Relaxed structures: P41212 SiO2(100) on P21/m TiS3(001)

1 cell of SiO2(100) on 2 of TiS3(001), with [010] along [100]; the film is strained by +0.7% and −0.7% in the plane and +0.0% along its normal. The learned potential PET-MAD placed the film on the substrate, for up to three pairs of terminations. DFT then relaxed up to 6 Å on each side of the interface, with the rest of the substrate held and the rest of the film rigid, and the same atoms of each slab alone.

The interface (32 O, 36 S, 16 Si and 12 Ti atoms), relaxed in r2SCAN+rVV10:
96
Lattice="0 4.9879 0 -6.8057 0 0 0 0 57.6" pbc="T T F"
S -5.961 1.92 6.973
S -2.558 1.92 6.973
S -5.95 4.876 6.969
S -2.547 4.876 6.969
Ti -4.253 0.905 8.469
Ti -0.851 0.905 8.469
S -4.253 3.399 9.37
S -0.85 3.399 9.37
S -5.954 0.9 10.233
S -2.551 0.9 10.233
Ti -5.955 3.394 11.129
Ti -2.552 3.394 11.129
S -4.253 2.369 12.618
S -0.851 2.369 12.618
S -4.253 4.398 12.645
S -0.851 4.398 12.645
S -5.955 1.03 15.679
S -2.552 1.03 15.679
S -5.955 3.06 15.707
S -2.552 3.06 15.707
Ti -4.253 2.034 17.196
Ti -0.851 2.034 17.196
S -4.253 4.532 18.093
S -0.851 4.532 18.093
S -5.955 2.034 18.968
S -2.552 2.034 18.968
Ti -5.955 4.531 19.866
Ti -2.552 4.531 19.866
S -4.253 0.547 21.382
S -0.851 0.547 21.382
S -4.253 3.506 21.355
S -0.851 3.506 21.355
S -5.955 2.167 24.416
S -2.552 2.167 24.416
S -5.955 4.196 24.443
S -2.552 4.196 24.443
Ti -4.253 3.171 25.932
Ti -0.851 3.171 25.932
S -4.269 0.695 26.847
S -0.81 0.68 26.768
S -2.567 3.15 27.716
S -5.964 3.177 27.724
Ti -2.433 0.657 28.499
Ti -6.005 0.709 28.649
S -0.822 4.561 29.933
S -4.177 4.743 30.058
S -1.023 1.592 30.18
S -4.487 1.753 30.461
O -1.446 3.973 32.203
Si -5.17 1.803 32.612
O -5.633 3.317 32.706
O -6.354 0.773 32.803
Si -0.158 4.248 33.046
O -3.845 1.445 33.424
O -0.383 4.087 34.657
Si -3.381 1.219 34.966
O -2.953 4.671 35.175
O -2.132 2.18 35.296
Si -1.692 3.72 35.523
O -4.661 1.561 35.892
O -1.292 3.913 37.078
Si -5.109 1.764 37.429
O -5.552 3.301 37.638
O -6.361 0.806 37.777
Si -0.001 4.258 37.981
O -3.842 1.428 38.369
O -0.446 4.043 39.515
Si -3.407 1.212 39.906
O -2.967 4.662 40.114
O -2.156 2.17 40.254
Si -1.712 3.706 40.458
O -4.676 1.548 40.845
O -1.267 3.923 41.992
Si -5.109 1.764 42.382
O -5.552 3.301 42.591
O -6.361 0.806 42.73
Si -0.001 4.258 42.934
O -3.842 1.428 43.322
O -0.446 4.043 44.468
Si -3.407 1.212 44.859
O -2.967 4.662 45.067
O -2.156 2.17 45.207
Si -1.712 3.706 45.411
O -4.676 1.548 45.798
O -1.262 3.902 46.957
Si -5.07 1.74 47.352
O -5.53 3.28 47.579
O -6.347 0.793 47.665
Si -6.771 4.252 47.865
O -3.771 1.38 48.233
O -0.545 4.029 49.39
Si -3.723 1.245 49.894
Si -1.985 3.624 49.869
O -3.088 4.688 50.123
O -2.291 2.131 50.201
O -5.004 1.6 50.636

The strained slab of P41212 SiO2(100) alone (32 O and 16 Si atoms), relaxed in r2SCAN+rVV10:
48
Lattice="0 4.9879 0 -6.8057 0 0 0 0 32" pbc="T T F"
O -1.657 3.768 6.87
O -6.508 0.687 7.262
O -5.741 3.253 7.253
Si -5.415 1.755 7.51
Si -0.351 4.151 7.553
O -3.984 1.361 8.02
O -0.381 4.08 9.218
Si -3.397 1.178 9.543
O -2.155 2.154 9.819
O -2.973 4.641 9.769
Si -1.696 3.691 10.067
O -4.69 1.537 10.454
O -1.31 3.856 11.631
Si -5.141 1.721 11.999
O -5.584 3.258 12.207
O -6.393 0.763 12.346
Si -0.033 4.214 12.551
O -3.873 1.385 12.939
O -0.478 3.999 14.085
Si -3.439 1.168 14.476
O -2.998 4.618 14.684
O -2.188 2.126 14.824
Si -1.743 3.663 15.027
O -4.707 1.505 15.415
O -1.298 3.879 16.561
Si -5.141 1.721 16.952
O -5.584 3.258 17.16
O -6.393 0.763 17.299
Si -0.033 4.214 17.504
O -3.873 1.385 17.892
O -0.478 3.999 19.038
Si -3.439 1.168 19.429
O -2.998 4.618 19.637
O -2.188 2.126 19.777
Si -1.743 3.663 19.98
O -4.707 1.505 20.368
O -1.294 3.858 21.526
Si -5.102 1.697 21.922
O -5.562 3.237 22.148
O -6.379 0.749 22.234
Si -6.802 4.209 22.435
O -3.803 1.336 22.803
O -0.577 3.986 23.959
Si -2.017 3.58 24.438
Si -3.754 1.201 24.464
O -3.12 4.644 24.692
O -2.322 2.088 24.77
O -5.036 1.557 25.205

The interface (32 O, 36 S, 16 Si and 12 Ti atoms), relaxed in r2SCAN+rVV10:
96
Lattice="0 4.9879 0 -6.8057 0 0 0 0 60.48" pbc="T T F"
S -5.961 1.92 7.076
S -2.558 1.92 7.076
S -5.95 4.876 7.072
S -2.547 4.876 7.072
Ti -4.253 0.905 8.572
Ti -0.851 0.905 8.572
S -4.253 3.399 9.472
S -0.85 3.399 9.472
S -5.954 0.9 10.336
S -2.551 0.9 10.336
Ti -5.955 3.394 11.231
Ti -2.552 3.394 11.231
S -4.253 2.369 12.72
S -0.851 2.369 12.72
S -4.253 4.398 12.748
S -0.851 4.398 12.748
S -5.955 1.03 15.782
S -2.552 1.03 15.782
S -5.955 3.06 15.809
S -2.552 3.06 15.809
Ti -4.253 2.034 17.298
Ti -0.851 2.034 17.298
S -4.253 4.532 18.195
S -0.851 4.532 18.195
S -5.955 2.034 19.071
S -2.552 2.034 19.071
Ti -5.955 4.531 19.968
Ti -2.552 4.531 19.968
S -4.253 0.547 21.484
S -0.851 0.547 21.484
S -4.253 3.506 21.457
S -0.851 3.506 21.457
S -5.955 2.167 24.519
S -2.552 2.167 24.519
S -5.955 4.196 24.546
S -2.552 4.196 24.546
Ti -4.253 3.171 26.035
Ti -0.851 3.171 26.035
S -4.261 0.671 26.928
S -0.843 0.68 26.931
S -5.955 3.167 27.807
S -2.553 3.166 27.799
Ti -5.952 0.673 28.711
Ti -2.555 0.669 28.692
S -4.237 1.71 30.161
S -0.869 1.662 30.234
S -0.861 4.612 30.166
S -4.244 4.662 30.224
O -5.902 3.039 32.354
Si -6.114 3.469 33.785
O -6.627 0.059 34.122
O -0.575 2.643 34.63
Si -0.757 1.103 34.766
O -4.892 3.292 34.887
O -1.802 0.651 35.849
Si -4.596 2.959 36.407
O -4.221 1.387 36.617
O -3.355 3.858 36.934
Si -2.974 0.428 36.96
O -5.891 3.302 37.322
O -2.424 0.763 38.432
Si -6.291 3.557 38.859
O -6.734 0.106 39.067
O -0.737 2.599 39.206
Si -1.183 1.063 39.411
O -5.024 3.221 39.799
O -1.628 0.848 40.944
Si -4.589 3.005 41.336
O -4.149 1.467 41.543
O -3.338 3.963 41.684
Si -2.893 0.511 41.887
O -5.857 3.341 42.275
O -2.449 0.728 43.421
Si -6.291 3.557 43.812
O -6.734 0.106 44.02
O -0.737 2.599 44.159
Si -1.183 1.063 44.363
O -5.024 3.221 44.752
O -1.628 0.848 45.897
Si -4.589 3.005 46.288
O -4.149 1.467 46.496
O -3.338 3.963 46.636
Si -2.893 0.511 46.84
O -5.857 3.341 47.227
O -2.491 0.754 48.391
Si -6.389 3.628 48.708
O -6.756 0.195 48.833
O -0.825 2.674 49.065
Si -1.201 1.11 49.306
O -5.181 3.333 49.772
O -1.506 0.855 50.848
Si -4.124 2.91 50.845
O -4.023 1.393 51.17
O -3.171 3.963 51.446
Si -2.714 0.54 51.93
O -2.546 0.784 53.411

The strained slab of P41212 SiO2(100) alone (32 O and 16 Si atoms), relaxed in r2SCAN+rVV10:
48
Lattice="0 4.9879 0 -6.8057 0 0 0 0 34.56" pbc="T T F"
O -6.068 3.365 6.764
Si -6.192 2.905 8.193
O -6.673 1.32 8.575
O -0.632 3.717 9.102
Si -0.778 0.269 9.234
O -4.942 3.088 9.271
O -1.84 0.779 10.288
Si -4.612 2.877 10.805
O -4.262 1.321 11.126
O -3.351 3.809 11.242
Si -2.99 0.379 11.385
O -5.881 3.292 11.73
O -2.421 0.657 12.863
Si -6.287 3.497 13.273
O -6.73 0.047 13.481
O -0.733 2.54 13.62
Si -1.179 1.003 13.825
O -5.019 3.161 14.213
O -1.623 0.788 15.359
Si -4.585 2.945 15.75
O -4.144 1.407 15.958
O -3.333 3.903 16.098
Si -2.889 0.452 16.301
O -5.853 3.282 16.689
O -2.444 0.668 17.835
Si -6.287 3.497 18.226
O -6.73 0.047 18.434
O -0.733 2.54 18.573
Si -1.179 1.003 18.778
O -5.019 3.161 19.166
O -1.623 0.788 20.311
Si -4.585 2.945 20.703
O -4.144 1.407 20.911
O -3.333 3.903 21.051
Si -2.889 0.452 21.254
O -5.853 3.282 21.642
O -2.487 0.694 22.805
Si -6.385 3.568 23.122
O -6.752 0.135 23.247
O -0.821 2.614 23.479
Si -1.197 1.05 23.72
O -5.176 3.273 24.186
O -1.502 0.795 25.262
Si -4.12 2.851 25.259
O -4.019 1.333 25.584
O -3.167 3.903 25.86
Si -2.71 0.481 26.344
O -2.542 0.724 27.825
